Relaxed structures: Hf2B3

Films of Hf2B3 with (100) faces were cut to different thicknesses. Each has the bulk's composition, and bare surfaces. The in-plane lattice was held at the bulk's, and all atoms relaxed.

The (100) surface of Hf2B3 (Cmcm), 3.4 Å film, relaxed in r2SCAN:
20
Lattice="20.1154 0 0 0 3.1699 0 0 0 14.7235" pbc="T T F"
Hf 11.569 0.792 5.847
Hf 8.547 2.377 5.847
Hf 5.727 0.792 6.289
Hf 14.388 2.377 6.289
B 9.598 0.792 7.162
B 10.517 2.377 7.162
B 3.151 0.792 7.294
B 16.964 2.377 7.294
B 7.78 0.792 7.368
B 13.209 0.792 7.429
B 17.838 0.792 7.355
B 2.277 2.377 7.355
B 6.906 2.377 7.429
B 12.335 2.377 7.368
B 19.656 0.792 7.561
B 0.46 2.377 7.561
Hf 15.785 0.792 8.435
Hf 4.331 2.377 8.435
Hf 1.511 0.792 8.876
Hf 18.604 2.377 8.876

The (100) surface of Hf2B3 (Cmcm), 3.4 Å film, relaxed in PBEsol:
20
Lattice="20.0262 0 0 0 3.1557 0 0 0 14.7235" pbc="T T F"
Hf 11.504 0.789 5.874
Hf 8.522 2.367 5.874
Hf 5.697 0.789 6.312
Hf 14.329 2.367 6.312
B 9.556 0.789 7.199
B 10.47 2.367 7.199
B 3.134 0.789 7.275
B 17.759 0.789 7.335
B 2.267 2.367 7.335
B 16.892 2.367 7.275
B 7.746 0.789 7.389
B 13.147 0.789 7.448
B 6.879 2.367 7.448
B 12.28 2.367 7.389
B 19.569 0.789 7.524
B 0.457 2.367 7.524
Hf 15.71 0.789 8.412
Hf 4.316 2.367 8.412
Hf 1.491 0.789 8.849
Hf 18.535 2.367 8.849

The (100) surface of Hf2B3 (Cmcm), 5.2 Å film, relaxed in r2SCAN:
30
Lattice="20.1154 0 0 0 3.1699 0 0 0 16.4471" pbc="T T F"
Hf 6.023 0.792 6.479
B 19.661 0.792 6.544
B 0.454 2.377 6.544
Hf 14.092 2.377 6.479
Hf 11.458 0.792 6.564
B 17.828 0.792 6.573
B 2.287 2.377 6.573
Hf 8.657 2.377 6.564
B 3.141 0.792 6.677
B 16.974 2.377 6.677
Hf 1.316 0.792 8.224
B 7.749 0.792 8.224
B 9.605 0.792 8.224
B 13.332 0.792 8.224
Hf 16.019 0.792 8.224
Hf 4.097 2.377 8.224
B 6.783 2.377 8.224
B 10.51 2.377 8.224
B 12.367 2.377 8.224
Hf 18.799 2.377 8.224
B 3.141 0.792 9.77
B 16.974 2.377 9.77
Hf 11.458 0.792 9.883
B 17.828 0.792 9.874
B 19.661 0.792 9.903
B 0.454 2.377 9.903
B 2.287 2.377 9.874
Hf 8.657 2.377 9.883
Hf 6.023 0.792 9.968
Hf 14.092 2.377 9.968

The (100) surface of Hf2B3 (Cmcm), 5.2 Å film, relaxed in PBEsol:
30
Lattice="20.0262 0 0 0 3.1557 0 0 0 16.4471" pbc="T T F"
Hf 5.994 0.789 6.495
Hf 14.032 2.367 6.495
Hf 11.403 0.789 6.575
B 17.742 0.789 6.592
B 19.573 0.789 6.562
B 0.453 2.367 6.562
B 2.284 2.367 6.592
Hf 8.623 2.367 6.575
B 3.137 0.789 6.691
B 16.889 2.367 6.691
Hf 1.317 0.789 8.224
B 7.717 0.789 8.224
B 9.561 0.789 8.224
B 13.267 0.789 8.224
Hf 15.933 0.789 8.224
Hf 4.093 2.367 8.224
B 6.76 2.367 8.224
B 10.465 2.367 8.224
B 12.309 2.367 8.224
Hf 18.709 2.367 8.224
B 3.137 0.789 9.756
B 16.889 2.367 9.756
Hf 11.403 0.789 9.872
B 17.742 0.789 9.855
B 19.573 0.789 9.885
B 0.453 2.367 9.885
B 2.284 2.367 9.855
Hf 8.623 2.367 9.872
Hf 5.994 0.789 9.952
Hf 14.032 2.367 9.952

The (100) surface of Hf2B3 (Cmcm), 6.9 Å film, relaxed in r2SCAN:
40
Lattice="20.1154 0 0 0 3.1699 0 0 0 18.1706" pbc="T T F"
Hf 5.981 0.792 6.433
Hf 14.134 2.377 6.433
Hf 11.506 0.792 6.45
Hf 8.61 2.377 6.45
B 17.878 0.792 6.639
B 19.661 0.792 6.645
B 0.454 2.377 6.645
B 2.237 2.377 6.639
B 3.103 0.792 6.715
B 17.012 2.377 6.715
B 7.749 0.792 8.135
B 9.601 0.792 8.1
B 10.514 2.377 8.1
B 12.366 2.377 8.135
B 13.32 0.792 8.15
Hf 16.045 0.792 8.187
Hf 4.07 2.377 8.187
B 6.795 2.377 8.15
Hf 1.334 0.792 8.305
Hf 18.781 2.377 8.305
Hf 11.392 0.792 9.865
Hf 8.724 2.377 9.865
B 3.262 0.792 10.02
Hf 5.987 0.792 9.983
B 17.807 0.792 10.036
B 2.309 2.377 10.036
Hf 14.128 2.377 9.983
B 16.853 2.377 10.02
B 19.659 0.792 10.071
B 0.456 2.377 10.071
B 7.82 0.792 11.532
B 9.603 0.792 11.525
B 13.161 0.792 11.456
B 6.954 2.377 11.456
B 10.512 2.377 11.525
B 12.295 2.377 11.532
Hf 1.448 0.792 11.72
Hf 16.039 0.792 11.738
Hf 4.076 2.377 11.738
Hf 18.667 2.377 11.72

The (100) surface of Hf2B3 (Cmcm), 6.9 Å film, relaxed in PBEsol:
40
Lattice="20.0262 0 0 0 3.1557 0 0 0 18.1706" pbc="T T F"
Hf 5.963 0.789 6.462
Hf 11.444 0.789 6.491
Hf 8.582 2.367 6.491
Hf 14.063 2.367 6.462
B 17.79 0.789 6.647
B 19.575 0.789 6.649
B 0.452 2.367 6.649
B 2.236 2.367 6.647
B 3.099 0.789 6.718
B 16.927 2.367 6.718
B 9.559 0.789 8.127
B 10.467 2.367 8.127
B 7.714 0.789 8.16
B 13.26 0.789 8.171
Hf 15.965 0.789 8.189
Hf 4.061 2.367 8.189
B 6.766 2.367 8.171
B 12.312 2.367 8.16
Hf 1.333 0.789 8.297
Hf 18.693 2.367 8.297
Hf 11.346 0.789 9.873
Hf 8.68 2.367 9.873
B 3.247 0.789 9.999
Hf 5.952 0.789 9.981
B 17.727 0.789 10.01
B 19.572 0.789 10.044
B 0.454 2.367 10.044
B 2.299 2.367 10.01
Hf 14.074 2.367 9.981
B 16.779 2.367 9.999
B 7.777 0.789 11.524
B 9.561 0.789 11.521
B 13.112 0.789 11.453
B 6.914 2.367 11.453
B 10.465 2.367 11.521
B 12.249 2.367 11.524
Hf 1.431 0.789 11.68
Hf 15.976 0.789 11.709
Hf 4.05 2.367 11.709
Hf 18.595 2.367 11.68
